Relaxed structures: Fm-3m SrF2(111) on P-3m1 BaMg2Bi2(0001)

4 cells of SrF2(111) on 3 of BaMg2Bi2(0001), with [1-10] along [1-100]; the film is strained by +3.1% and +3.1% in the plane and −2.6% along its normal. The learned potential PET-MAD placed the film on the substrate, for up to three pairs of terminations. DFT then relaxed up to 6 Å on each side of the interface, with the rest of the substrate held and the rest of the film rigid, and the same atoms of each slab alone.

The interface (9 Ba, 18 Bi, 48 F, 18 Mg and 24 Sr atoms), relaxed in r2SCAN+rVV10:
117
Lattice="0 8.4186 0 -7.2907 -4.2093 0 0 0 56" pbc="T T F"
Mg -4.864 -2.804 6.894
Mg -2.433 1.406 6.894
Mg -0.003 5.615 6.894
Bi -2.431 -1.402 7.447
Bi -4.861 2.807 7.447
Bi -0.001 2.807 7.447
Ba -7.288 -4.205 9.747
Ba -4.858 0.004 9.747
Ba -2.428 4.213 9.747
Bi -4.861 -2.806 11.95
Bi -2.43 1.403 11.95
Bi 0 5.612 11.95
Mg -2.43 -1.403 12.882
Mg -4.861 2.806 12.882
Mg 0 2.806 12.882
Mg -4.861 -2.806 14.897
Mg -2.43 1.403 14.897
Mg 0 5.612 14.897
Bi -2.43 -1.403 15.828
Bi -4.861 2.806 15.828
Bi 0 2.806 15.828
Ba -4.861 0 18.013
Ba 0 0 18.013
Ba -2.43 4.209 18.013
Bi -4.861 -2.806 20.198
Bi -2.43 1.403 20.198
Bi 0 5.612 20.198
Mg -2.43 -1.403 21.13
Mg -4.861 2.806 21.13
Mg 0 2.806 21.13
Mg -4.861 -2.806 23.145
Mg -2.43 1.403 23.145
Mg 0 5.612 23.145
Bi -2.43 -1.403 24.077
Bi -4.861 2.806 24.077
Bi 0 2.806 24.077
Ba -7.234 -4.159 26.271
Ba -4.841 -0.075 26.27
Ba -2.506 4.232 26.272
Bi -2.428 1.405 28.305
Bi -0.002 5.606 28.25
Bi -4.863 -2.805 29.14
Mg -4.889 2.497 29.294
Mg -0.247 2.979 29.302
Mg -2.148 7.144 29.295
F -4.878 1.774 31.121
F -0.886 3.333 31.128
F -1.526 7.511 31.123
Sr -7.288 1.397 32.029
Sr -7.203 -2.888 32.239
Sr -3.75 -0.749 32.239
Sr -3.618 3.612 32.236
F -6.097 -0.507 32.876
F -2.43 1.395 32.882
F -6.238 3.381 32.878
F -2.241 5.529 32.876
F -4.859 5.603 32.91
F -3.613 -0.677 34.622
F -7.289 1.395 34.592
F -0.042 1.407 34.621
F -3.63 3.457 34.62
Sr -6.072 -0.71 35.363
Sr -2.429 1.396 35.397
Sr -6.073 3.503 35.363
Sr -2.431 5.604 35.363
F -4.859 1.396 36.14
F -1.213 3.5 36.14
F -4.859 5.605 36.14
F -1.213 7.71 36.14
F -6.075 -0.708 37.833
F -2.429 1.397 37.833
F -6.075 3.501 37.833
F -2.429 5.606 37.833
Sr -4.859 1.397 38.61
Sr -1.213 3.501 38.61
Sr -4.859 5.606 38.61
Sr -1.213 7.711 38.61
F -7.289 -2.814 39.387
F -3.643 -0.709 39.387
F -7.289 1.396 39.387
F -3.643 3.5 39.387
F -4.86 1.397 41.08
F -1.214 3.501 41.08
F -4.86 5.606 41.08
F -1.214 7.711 41.08
Sr -7.289 -2.813 41.857
Sr -3.644 -0.708 41.857
Sr -7.289 1.397 41.857
Sr -3.644 3.501 41.857
F -6.074 -0.709 42.634
F -2.428 1.396 42.634
F -6.074 3.5 42.634
F -2.428 5.605 42.634
F -7.29 -2.813 44.327
F -3.644 -0.708 44.327
F -7.29 1.397 44.327
F -3.644 3.501 44.327
Sr -6.079 -0.708 45.105
Sr -2.434 1.397 45.105
Sr -6.079 3.501 45.105
Sr -2.434 5.606 45.105
F -4.858 1.397 45.888
F -1.213 3.502 45.888
F -4.858 5.607 45.888
F -1.213 7.711 45.888
F -6.073 -0.707 47.553
F -2.427 1.397 47.553
F -6.073 3.502 47.553
F -2.427 5.607 47.553
Sr -4.858 1.396 48.332
Sr -1.213 3.501 48.332
Sr -4.858 5.605 48.332
Sr -1.213 7.71 48.332
F -7.286 -2.81 49.078
F -3.64 -0.705 49.078
F -7.286 1.4 49.078
F -3.64 3.504 49.078

The strained slab of Fm-3m SrF2(111) alone (48 F and 24 Sr atoms), relaxed in r2SCAN+rVV10:
72
Lattice="0 8.4186 0 -7.2907 -4.2093 0 0 0 30.72" pbc="T T F"
F -4.862 1.393 6.513
F -1.217 3.498 6.513
F -4.862 5.603 6.513
F -1.217 7.707 6.513
Sr -3.647 -0.711 7.259
Sr -0.002 1.394 7.259
Sr -3.647 3.499 7.259
Sr -0.002 5.603 7.259
F -6.076 -0.711 8.041
F -2.431 1.394 8.041
F -6.076 3.499 8.041
F -2.431 5.603 8.041
F -3.647 -0.709 9.703
F -0.002 1.395 9.703
F -3.647 3.5 9.703
F -0.002 5.605 9.703
Sr -6.077 -0.709 10.492
Sr -2.432 1.396 10.492
Sr -6.077 3.501 10.492
Sr -2.432 5.606 10.492
F -4.861 1.396 11.27
F -1.216 3.501 11.27
F -4.861 5.605 11.27
F -1.216 7.71 11.27
F -6.077 -0.708 12.963
F -2.432 1.397 12.963
F -6.077 3.502 12.963
F -2.432 5.606 12.963
Sr -4.861 1.397 13.74
Sr -1.216 3.502 13.74
Sr -4.861 5.606 13.74
Sr -1.216 7.711 13.74
F -3.646 -0.708 14.517
F -0.001 1.396 14.517
F -3.646 3.501 14.517
F -0.001 5.605 14.517
F -4.862 1.397 16.21
F -1.217 3.502 16.21
F -4.862 5.606 16.21
F -1.217 7.711 16.21
Sr -3.646 -0.708 16.987
Sr -0.001 1.397 16.987
Sr -3.646 3.502 16.987
Sr -0.001 5.606 16.987
F -6.076 -0.709 17.764
F -2.431 1.396 17.764
F -6.076 3.501 17.764
F -2.431 5.605 17.764
F -3.647 -0.708 19.457
F -0.002 1.397 19.457
F -3.647 3.502 19.457
F -0.002 5.606 19.457
Sr -6.082 -0.708 20.235
Sr -2.437 1.397 20.235
Sr -6.082 3.502 20.235
Sr -2.437 5.606 20.235
F -4.861 1.398 21.018
F -1.215 3.502 21.018
F -4.861 5.607 21.018
F -1.215 7.712 21.018
F -6.075 -0.707 22.682
F -2.43 1.398 22.682
F -6.075 3.502 22.682
F -2.43 5.607 22.682
Sr -4.861 1.396 23.462
Sr -1.215 3.501 23.462
Sr -4.861 5.605 23.462
Sr -1.215 7.71 23.462
F -7.288 -2.809 24.208
F -3.643 -0.705 24.208
F -7.288 1.4 24.208
F -3.643 3.505 24.208
